Relaxed point defects in SnCa3Te4 (Pm-3m)

Each is one defect in a periodic cell, named by the atoms that it adds and removes. Nearby atoms may have rearranged, and its site needn't be the most stable one. Unless it was free, the lattice is the bulk crystal's, which may come from another functional.

Te in place of one Ca atom (Ca17Sn6Te25, charge +1, atomic moments summing to 0.6 μB), relaxed in r2SCAN+rVV10:
48
Lattice="-6.346 -6.346 6.346 -6.346 6.346 6.346 -6.346 0 -12.6919" pbc="T T T"
Te -6.347 0.11 -9.522
Ca -9.537 -3.205 -6.405
Te -9.516 -0.018 -6.346
Sn -6.342 0.253 -6.293
Te -12.67 3.088 -6.282
Ca -9.499 3.142 -6.286
Te -15.724 -3.2 -3.164
Te -12.694 -3.181 -3.172
Te -9.661 -3.199 -3.184
Te -12.691 -0.122 -3.182
Ca -9.482 -0.012 -3.175
Te -6.345 -0.049 -3.151
Ca -3.171 -0.027 -3.179
Ca -12.692 3.152 -3.17
Te -9.548 3.144 -3.124
Ca -6.343 3.13 -3.011
Te -6.377 -3.242 -0.119
Te -12.715 3.086 -0.055
Ca -9.56 -3.195 0.029
Te -15.864 -0.019 -0.012
Te -9.509 -0.015 -0.009
Te -3.167 -0.005 -0.003
Sn -12.681 0.151 -0.019
Sn -6.332 0.215 0.022
Ca -9.52 3.149 0.024
Te -9.518 6.337 -0.01
Te -6.316 3.109 0.123
Te -12.708 -3.227 0.252
Ca -6.349 -3.214 3.014
Te -12.7 -0.02 3.138
Ca -12.658 3.13 3.106
Te -9.518 -3.205 3.171
Ca -15.847 -0.047 3.164
Ca -9.519 -0.043 3.165
Te -6.336 -0.017 3.191
Ca -3.191 -0.049 3.169
Te -9.519 3.142 3.173
Ca -6.381 3.13 3.244
Te -6.328 -3.223 6.102
Sn -6.345 -6.092 6.262
Ca -9.477 -3.192 6.315
Te -9.522 -0.013 6.34
Sn -12.699 0.212 6.292
Sn -6.345 0.152 6.336
Ca -9.518 3.151 6.323
Te -12.688 -0.051 9.488
Ca -9.552 -0.013 9.509
Te -9.49 3.142 9.472

Te in place of one Ca atom (Ca17Sn6Te25, charge -3, atomic moments summing to 0.6 μB), relaxed in r2SCAN+rVV10:
48
Lattice="-6.346 -6.346 6.346 -6.346 6.346 6.346 -6.346 0 -12.6919" pbc="T T T"
Te -6.323 -1.014 -9.512
Ca -9.286 0.151 -9.522
Sn -6.353 0.53 -6.854
Ca -9.517 -3.103 -6.36
Te -9.493 0.077 -6.391
Sn -12.664 0.069 -6.347
Te -12.7 3.073 -6.284
Ca -9.521 3.244 -6.338
Sn -12.689 -5.815 -5.831
Te -12.712 -4.355 -3.181
Te -9.274 -3.072 -3.209
Te -12.694 -0.485 -3.182
Ca -9.468 -0.031 -3.192
Te -6.285 0.03 -3.155
Ca -3.171 0.065 -3.177
Ca -12.696 2.467 -3.176
Te -9.492 3.111 -3.152
Ca -6.346 3.178 -3
Te -6.334 -3.179 -0.108
Ca -9.581 -3.1 -0.063
Te -12.684 3.075 -0.062
Te -9.537 -6.266 -0.037
Te -15.888 0.076 0.035
Sn -12.716 0.072 -0.016
Te -9.5 0.056 0.002
Te -3.151 0.082 0.029
Sn -6.317 0.259 -0.021
Ca -9.555 3.219 -0.033
Te -6.355 3.169 0.104
Te -12.708 -3.014 0.346
Ca -6.343 -3.167 2.995
Ca -12.618 3.186 3.076
Te -9.516 -3.129 3.169
Te -12.716 0.023 3.175
Ca -9.516 0.017 3.167
Te -6.312 0.021 3.158
Ca -16.074 0.15 3.167
Te -9.52 3.216 3.167
Te -3.43 3.275 3.204
Ca -6.427 3.185 3.266
Te -6.324 -3.014 5.993
Te -9.535 0.055 6.332
Ca -9.454 -3.098 6.404
Sn -12.72 0.256 6.358
Ca -9.482 3.219 6.371
Te -12.75 0.033 9.487
Ca -9.57 -0.03 9.529
Te -9.543 3.116 9.492

Te in place of one Sn atom (Ca18Sn5Te25, charge +2), loosely relaxed in r2SCAN+rVV10:
48
Lattice="-6.346 -6.346 6.346 -6.346 6.346 6.346 -6.346 0 -12.6919" pbc="T T T"
Te -6.316 -0.007 -9.574
Ca -9.469 -3.176 -6.353
Te -9.54 -0.005 -6.361
Te -12.678 -6.117 -6.324
Sn -6.361 0.234 -6.328
Sn -12.677 0.334 -6.311
Ca -9.505 3.145 -6.346
Te -6.345 -0.013 -3.293
Te -9.527 -3.185 -3.192
Te -12.675 -0.015 -3.188
Ca -9.488 -0.014 -3.195
Ca -3.198 -0.011 -3.208
Ca -12.683 3.155 -3.177
Te -9.525 3.156 -3.18
Ca -6.345 3.158 -3.179
Ca -12.688 -3.195 -3.122
Sn -12.666 0.254 -0.112
Te -12.691 -3.239 0.027
Ca -9.531 -3.198 -0.01
Te -6.364 -3.081 -0.038
Te -15.695 -0.006 0.009
Te -9.518 -0.001 -0.001
Te -3.331 0.016 -0.013
Te -12.666 3.102 -0.007
Ca -9.504 3.194 -0.008
Te -6.355 3.234 -0.032
Te -9.518 6.344 -0.004
Sn -6.363 -0.239 0.163
Ca -6.35 -3.203 3.106
Ca -6.35 3.161 3.146
Te -9.51 -3.18 3.168
Ca -15.824 -0.018 3.201
Ca -9.535 -0.013 3.195
Te -6.353 -0.036 3.201
Ca -3.174 -0.015 3.172
Ca -12.689 3.163 3.157
Te -9.511 3.159 3.166
Te -3.169 3.158 3.164
Te -12.677 -0.012 3.257
Te -6.35 -3.366 6.339
Ca -9.569 -3.158 6.332
Sn -12.664 -0.211 6.342
Ca -9.537 3.164 6.328
Te -6.347 3.199 6.333
Te -9.486 -0.006 6.359
Ca -9.517 -0.017 9.512
Te -9.515 3.159 9.511
Te -12.71 -0.005 9.58

Te in place of one Sn atom (Ca18Sn5Te25, charge +1, atomic moments summing to 0.6 μB), relaxed in r2SCAN+rVV10:
48
Lattice="-6.346 -6.346 6.346 -6.346 6.346 6.346 -6.346 0 -12.6919" pbc="T T T"
Te -6.319 -0.012 -9.607
Ca -9.518 -0.008 -9.514
Ca -9.533 -3.166 -6.356
Te -9.515 -0.009 -6.354
Ca -9.546 3.135 -6.356
Te -12.684 -6.248 -6.322
Sn -12.688 0.084 -6.313
Sn -6.367 0.235 -6.325
Te -6.339 0.005 -3.274
Ca -12.69 -3.178 -3.19
Te -9.515 -3.179 -3.182
Ca -9.502 -0.007 -3.191
Ca -3.187 0.002 -3.204
Ca -12.689 3.139 -3.216
Te -9.516 3.164 -3.18
Te -12.68 -0.012 -3.145
Te -9.517 -6.343 -0.001
Te -12.7 -3.238 -0.005
Ca -9.527 -3.185 -0.013
Te -6.343 -3.087 -0.02
Te -15.839 -0.007 0.014
Te -9.518 0.003 0
Te -3.195 0.012 -0.013
Sn -12.691 0.244 -0.046
Te -12.688 3.099 -0.018
Ca -9.508 3.19 -0.011
Te -6.342 3.252 -0.023
Sn -6.331 -0.228 0.113
Ca -12.69 -3.17 3.159
Te -9.517 -3.17 3.158
Ca -6.345 -3.165 3.169
Ca -15.835 -0.01 3.201
Ca -9.524 0 3.189
Te -6.345 -0.007 3.159
Ca -12.687 3.177 3.156
Te -9.516 3.173 3.159
Ca -6.344 3.165 3.183
Te -3.17 3.164 3.162
Te -12.683 0.004 3.252
Te -6.347 -3.173 6.34
Ca -9.512 -3.142 6.332
Te -6.344 3.091 6.332
Ca -9.485 3.161 6.333
Sn -12.671 -0.215 6.362
Te -9.517 0.004 6.352
Ca -9.512 -0.009 9.51
Te -9.515 3.166 9.509
Te -12.705 0.007 9.605

Ca in place of one Te atom (Ca19Sn6Te23, charge +2, atomic moments summing to 0.9 μB), loosely relaxed in r2SCAN+rVV10:
48
Lattice="-6.346 -6.346 6.346 -6.346 6.346 6.346 -6.346 0 -12.6919" pbc="T T T"
Te -6.173 0.008 -9.625
Ca -9.466 0.04 -9.532
Te -12.444 -3.017 -6.364
Ca -9.219 -2.705 -6.414
Te -9.545 0.256 -6.379
Te -12.488 3.251 -6.363
Ca -9.231 3.298 -6.354
Sn -12.703 -0.015 -6.299
Sn -6.286 0.186 -6.26
Te -9.407 -3.248 -3.295
Te -15.718 -3.137 -3.185
Ca -12.55 -3.141 -3.152
Te -6.306 -0.058 -3.204
Ca -3.117 -0.052 -3.173
Te -12.613 0.003 -3.237
Ca -9.459 -0.009 -3.184
Te -15.718 3.192 -3.19
Ca -12.54 3.158 -3.166
Te -9.387 3.183 -3.208
Sn -14.228 0.293 -0.123
Te -6.216 -3.311 -0.016
Te -12.485 -3.238 0.013
Ca -9.361 -3.234 -0.02
Sn -0.889 -0.464 -0.018
Te -3.602 -0.189 -0.026
Te -9.614 -0.059 -0.04
Te -12.648 2.695 -0.002
Te -6.252 3.045 -0.013
Ca -9.415 3.076 -0.007
Sn -6.716 0.162 0.074
Te -9.499 6.27 0.076
Ca -17.347 0.699 0.218
Ca -6.215 -3.151 3.139
Ca -9.463 -0.058 3.126
Te -6.291 0.011 3.125
Ca -6.219 3.173 3.123
Ca -12.544 -3.228 3.182
Te -9.368 -3.242 3.174
Ca -12.569 3.09 3.182
Te -9.389 3.131 3.159
Te -12.596 -0.06 3.323
Ca -15.657 -0.051 3.376
Ca -9.395 -3.251 6.318
Te -9.517 -0.105 6.288
Sn -12.671 0.12 6.307
Ca -9.45 3.003 6.307
Ca -9.352 0.017 9.352
Te -12.51 0.016 9.815

Ca in place of one Te atom (Ca19Sn6Te23, charge +4), loosely relaxed in r2SCAN+rVV10:
48
Lattice="-6.346 -6.346 6.346 -6.346 6.346 6.346 -6.346 0 -12.6919" pbc="T T T"
Te -6.301 -0.065 -9.499
Ca -9.304 -3.092 -6.745
Te -9.508 0.002 -6.352
Ca -9.556 3.168 -6.363
Sn -6.319 0.141 -6.346
Te -12.231 -3.211 -5.84
Ca -10.638 -4.222 -3.238
Ca -9.566 -0.12 -3.187
Te -6.391 -0.097 -3.188
Ca -3.19 -0.002 -3.171
Te -9.447 2.822 -3.244
Ca -12.676 3.121 -3.236
Ca -6.227 3.072 -3.227
Ca -13.454 -2.889 -3.14
Te -12.726 0.024 -3.126
Te -12.287 -3.258 -0.409
Te -9.503 -6.252 -0.161
Te -6.294 -3.211 -0.088
Te -6.386 3.126 -0.077
Te -9.512 -0.067 -0.032
Te -3.166 0.07 0.004
Sn -6.326 0.235 0.013
Te -12.633 3.142 0.001
Ca -9.484 3.111 -0.03
Sn -12.634 0.187 0.052
Te -15.84 0.121 0.237
Ca -9.305 -3.146 0.381
Ca -12.494 3.128 3.133
Te -9.528 3.179 3.099
Ca -6.536 3.202 3.133
Ca -6.273 -3.138 3.166
Ca -15.613 -0.703 3.227
Te -12.662 -0.016 3.213
Ca -9.494 -0.01 3.205
Te -6.366 0.003 3.173
Ca -3.223 0.02 3.151
Te -3.567 3.217 3.222
Te -9.438 -3.18 3.361
Ca -9.482 3.209 6.246
Sn -6.357 -6.167 6.347
Sn -6.373 0.245 6.278
Te -6.347 3.189 6.321
Ca -9.611 -3.134 6.431
Te -9.509 0.022 6.388
Sn -12.629 0.229 6.391
Te -9.495 3.214 9.34
Te -12.731 0.075 9.549
Ca -9.609 0.094 9.552

Ca in place of one Te atom (Ca19Sn6Te23, charge -2, atomic moments summing to 0.9 μB), loosely relaxed in r2SCAN+rVV10:
48
Lattice="-6.346 -6.346 6.346 -6.346 6.346 6.346 -6.346 0 -12.6919" pbc="T T T"
Ca -9.49 0.155 -9.501
Te -6.085 -0.112 -9.294
Te -12.365 -3.034 -6.487
Ca -9.235 -3.211 -6.433
Te -9.36 -0.027 -6.352
Sn -12.53 0.02 -6.278
Te -12.493 3.134 -6.344
Sn -6.195 -0.04 -6.225
Ca -9.246 3.106 -6.234
Te -12.528 -0.027 -3.256
Ca -15.623 0.171 -3.281
Te -15.694 3.316 -3.271
Te -9.41 -3.242 -3.227
Ca -9.411 -0.067 -3.159
Ca -3.041 -0.003 -3.194
Ca -12.635 -3.179 -3.147
Te -6.244 -0.038 -3.122
Ca -12.517 3.109 -3.138
Te -9.345 3.086 -3.12
Te -15.824 -2.947 -3.003
Ca -17.931 -0.359 -0.428
Te -6.247 -3.148 -0.059
Te -3.547 -0.061 -0.138
Sn -14.991 -0.025 -0.061
Te -12.52 -3.232 -0.004
Ca -9.423 -3.205 -0.027
Sn -6.637 -0.219 0.041
Te -9.668 -0.062 -0.024
Te -12.504 3.128 -0.008
Ca -9.395 3.112 0.001
Te -6.18 3.223 -0.021
Sn -1.065 0.923 0.981
Ca -12.523 -3.19 3.129
Ca -6.183 -3.16 3.083
Ca -15.636 -0.09 3.125
Ca -9.435 -0.016 3.111
Te -6.271 0.014 3.113
Ca -12.57 3.126 3.106
Te -9.377 3.163 3.149
Ca -6.235 3.196 3.141
Te -9.353 -3.186 3.195
Te -12.54 -0.043 3.168
Sn -12.588 -0.181 6.172
Te -15.721 -0.043 6.34
Te -9.404 0.034 6.282
Ca -9.368 3.23 6.295
Ca -9.395 -3.127 6.445
Te -12.562 0.035 9.439

Ca in place of one Te atom (Ca19Sn6Te23, charge -4), relaxed in r2SCAN+rVV10:
48
Lattice="-6.346 -6.346 6.346 -6.346 6.346 6.346 -6.346 0 -12.6919" pbc="T T T"
Ca -9.445 0.069 -9.436
Te -6.221 0.071 -9.128
Ca -9.364 -3.241 -6.411
Te -9.426 0.012 -6.268
Te -12.584 3.074 -6.326
Ca -9.375 3.269 -6.331
Sn -6.242 -0.06 -6.129
Te -12.639 -2.935 -6.017
Sn -12.611 -0.02 -6.045
Ca -12.83 5.955 -5.65
Te -15.572 3.375 -3.313
Te -15.744 -3.166 -3.172
Ca -15.684 0.078 -3.174
Te -9.383 -3.135 -3.132
Ca -9.4 0.006 -3.117
Ca -2.947 -0.016 -3.139
Ca -12.509 3.159 -3.059
Te -9.359 3.157 -3.126
Ca -12.569 -3.096 -2.969
Te -6.185 -0.044 -3.036
Te -12.544 0.063 -3.037
Ca -9.433 -3.191 0.012
Te -6.238 -3.18 -0.015
Sn -15.88 -0.022 -0.007
Te -9.387 -0.039 0.011
Te -3.111 -0.01 0.026
Ca -9.421 3.126 0.004
Te -6.201 3.089 -0.041
Te -12.544 3.15 0.037
Te -12.556 -3.199 0.099
Sn -6.358 -0.181 0.058
Te -12.573 -0.047 2.859
Ca -15.754 0.031 3.048
Ca -6.147 -3.129 3.11
Ca -9.433 -0.028 3.131
Ca -12.578 3.109 3.143
Ca -12.545 -3.194 3.163
Te -9.345 -3.202 3.194
Te -6.249 -0.011 3.208
Te -9.402 3.14 3.173
Ca -6.199 3.128 3.185
Sn -12.601 -0.301 5.938
Te -15.755 -0.042 6.305
Te -9.454 -0.015 6.288
Ca -9.412 3.164 6.32
Ca -9.354 -3.208 6.37
Te -12.648 -0.264 8.923
Sn -11.676 1.105 11.299

Ca in place of one Te atom (Ca19Sn6Te23, charge +3, atomic moments summing to 0.5 μB), loosely relaxed in r2SCAN+rVV10:
48
Lattice="-6.346 -6.346 6.346 -6.346 6.346 6.346 -6.346 0 -12.6919" pbc="T T T"
Te -6.209 -0.007 -9.699
Ca -9.492 -0.01 -9.506
Te -12.406 -3.024 -6.364
Ca -9.163 -2.67 -6.384
Te -9.632 0.253 -6.351
Ca -9.256 3.249 -6.383
Te -12.5 3.251 -6.362
Te -3.245 -0.044 -6.237
Sn -6.352 0.258 -6.19
Te -9.391 -3.286 -3.323
Te -15.715 -3.179 -3.193
Ca -12.546 -3.173 -3.172
Ca -9.491 -0.005 -3.169
Te -6.335 -0.041 -3.16
Ca -12.531 3.148 -3.169
Te -9.378 3.201 -3.238
Ca -3.136 -0.058 -3.145
Te -15.721 3.097 -3.117
Te -12.675 -0.014 -3.028
Te -6.209 -3.32 -0.019
Te -12.49 -3.182 -0.003
Ca -9.354 -3.214 -0.021
Sn -0.88 -0.447 0.022
Te -3.605 -0.22 0.021
Te -9.639 -0.03 -0.049
Sn -13.622 0.281 -0.025
Ca -17.284 0.691 0.049
Te -12.534 2.952 -0.011
Te -6.216 3.037 -0.011
Ca -9.364 3.119 -0.004
Sn -6.745 0.184 0.094
Ca -6.22 -3.172 3.135
Ca -9.514 -0.058 3.096
Ca -6.214 3.162 3.125
Ca -12.539 -3.218 3.178
Te -9.366 -3.245 3.167
Te -12.688 -0.041 3.157
Te -6.323 -0.005 3.206
Ca -12.539 3.115 3.176
Te -9.37 3.128 3.171
Ca -15.753 -0.06 3.455
Te -9.606 -0.139 6.219
Ca -9.37 -3.292 6.306
Sn -6.433 -0.026 6.344
Sn -12.755 0.141 6.309
Ca -9.443 2.977 6.32
Ca -9.391 -0.057 9.234
Te -12.513 -0.002 9.724

Ca in place of one Te atom (Ca19Sn6Te23, charge -1, atomic moments summing to 0.5 μB), loosely relaxed in r2SCAN+rVV10:
48
Lattice="-6.346 -6.346 6.346 -6.346 6.346 6.346 -6.346 0 -12.6919" pbc="T T T"
Ca -9.541 0.039 -9.442
Te -6.126 -0.09 -9.29
Te -12.413 -3.001 -6.463
Ca -9.268 -3.189 -6.399
Te -9.36 -0.02 -6.334
Sn -12.535 0.078 -6.291
Ca -9.219 3.125 -6.286
Te -12.465 3.222 -6.347
Sn -6.202 -0.081 -6.185
Te -12.522 -0.01 -3.272
Ca -15.611 0.11 -3.301
Te -15.699 3.272 -3.27
Te -9.389 -3.214 -3.2
Te -15.732 -3.099 -3.15
Ca -9.4 -0.042 -3.151
Ca -3.021 -0.005 -3.2
Ca -12.538 -3.135 -3.099
Te -6.227 -0.041 -3.118
Ca -12.524 3.111 -3.139
Te -9.36 3.115 -3.141
Ca -17.828 -0.251 -0.373
Te -6.233 -3.136 -0.055
Sn -14.959 0.006 -0.09
Te -3.561 -0.025 -0.102
Te -12.505 -3.321 0.018
Ca -9.405 -3.221 -0.024
Te -9.667 -0.075 -0.023
Te -12.565 3.006 -0.009
Ca -9.436 3.102 -0.005
Te -6.224 3.226 -0.022
Sn -6.667 -0.222 0.05
Sn -1.101 0.92 0.98
Ca -12.54 -3.192 3.146
Ca -6.187 -3.163 3.079
Ca -15.635 -0.054 3.126
Ca -9.449 -0.007 3.103
Te -6.288 0.012 3.113
Ca -12.563 3.123 3.114
Ca -6.217 3.196 3.136
Te -9.356 -3.19 3.17
Te -12.552 -0.048 3.178
Te -9.372 3.174 3.152
Sn -12.598 -0.184 6.178
Ca -9.458 -3.07 6.327
Te -15.72 -0.06 6.338
Te -9.411 0.058 6.271
Ca -9.363 3.234 6.293
Te -12.526 0.024 9.489

Ca in place of one Te atom (Ca19Sn6Te23, charge -3, atomic moments summing to 0.5 μB), relaxed in r2SCAN+rVV10:
48
Lattice="-6.346 -6.346 6.346 -6.346 6.346 6.346 -6.346 0 -12.6919" pbc="T T T"
Sn -7.33 0.909 -11.699
Ca -9.455 0.147 -9.511
Te -6.103 -0.125 -9.236
Te -12.406 -2.997 -6.488
Ca -9.259 -3.274 -6.374
Sn -12.512 0.028 -6.274
Te -9.352 -0.014 -6.35
Te -12.506 3.121 -6.343
Ca -9.226 3.187 -6.293
Sn -6.182 -0.049 -6.215
Te -12.508 -0.034 -3.259
Te -15.697 3.297 -3.257
Ca -12.665 -3.189 -3.153
Te -9.432 -3.173 -3.166
Ca -9.405 -0.035 -3.164
Ca -3.05 -0.001 -3.201
Ca -15.592 0.111 -3.195
Te -15.878 -3.02 -3.079
Te -6.237 -0.031 -3.1
Ca -12.521 3.103 -3.13
Te -9.347 3.111 -3.137
Ca -17.911 -0.412 -0.508
Te -6.241 -3.139 -0.054
Te -3.496 -0.063 -0.125
Te -12.504 -3.242 -0.011
Ca -9.421 -3.195 -0.019
Sn -15.1 0.004 -0.033
Te -9.631 -0.042 -0.007
Te -12.504 3.138 -0.003
Ca -9.408 3.132 -0.017
Te -6.192 3.217 -0.043
Sn -6.608 -0.201 0.05
Ca -15.654 -0.022 3.037
Ca -12.537 -3.178 3.108
Ca -6.174 -3.169 3.09
Ca -9.432 -0.018 3.133
Te -6.265 0.002 3.119
Ca -12.603 3.124 3.101
Ca -6.26 3.178 3.127
Te -9.357 -3.186 3.195
Te -12.532 -0.04 3.159
Te -9.403 3.163 3.153
Sn -12.563 -0.186 6.154
Te -15.701 -0.031 6.328
Te -9.391 0.021 6.311
Ca -9.364 3.213 6.314
Ca -9.377 -3.165 6.454
Te -12.593 0.029 9.398

Sn in place of one Te atom (Ca18Sn7Te23, charge -2), loosely relaxed in r2SCAN+rVV10:
48
Lattice="-6.346 -6.346 6.346 -6.346 6.346 6.346 -6.346 0 -12.6919" pbc="T T T"
Te -6.339 -0.002 -9.489
Ca -9.518 -3.218 -6.351
Te -9.518 -0.004 -6.35
Sn -6.34 0.044 -6.365
Sn -12.699 0.012 -6.32
Ca -9.515 3.202 -6.348
Ca -12.687 -3.176 -3.176
Te -9.511 -3.157 -3.156
Te -12.693 -0.001 -3.211
Ca -9.521 -0.004 -3.155
Te -6.341 -0.002 -3.169
Ca -12.688 3.168 -3.177
Te -9.513 3.15 -3.154
Ca -15.876 -0.002 -3.134
Ca -3.175 -0.001 -3.147
Te -12.67 -3.232 -0.003
Ca -9.519 -3.153 -0.005
Te -6.343 -3.18 -0.004
Sn -18.679 0.017 0.02
Sn -15.864 -0.008 -0.008
Te -9.527 -0.004 0
Sn -6.345 0 0
Te -3.161 0 -0.007
Sn -13.046 0.069 0
Ca -9.524 3.142 -0.004
Te -12.677 3.197 -0.005
Te -6.348 3.178 -0.003
Te -9.513 6.341 0.007
Te -3.17 -3.155 3.148
Ca -15.851 -0.003 3.121
Ca -9.515 -0.002 3.138
Ca -3.166 -0.002 3.145
Te -3.17 3.151 3.149
Ca -12.695 -3.171 3.16
Te -9.517 -3.175 3.169
Ca -6.337 -3.179 3.181
Te -12.666 0 3.194
Te -6.347 -0.001 3.155
Ca -12.695 3.165 3.159
Te -9.518 3.172 3.17
Ca -6.338 3.177 3.18
Ca -9.513 -3.199 6.344
Te -6.358 -3.137 6.343
Te -9.525 0 6.331
Te -6.356 3.13 6.345
Ca -9.51 3.198 6.344
Sn -12.694 0.003 6.352
Te -12.719 -0.001 9.487
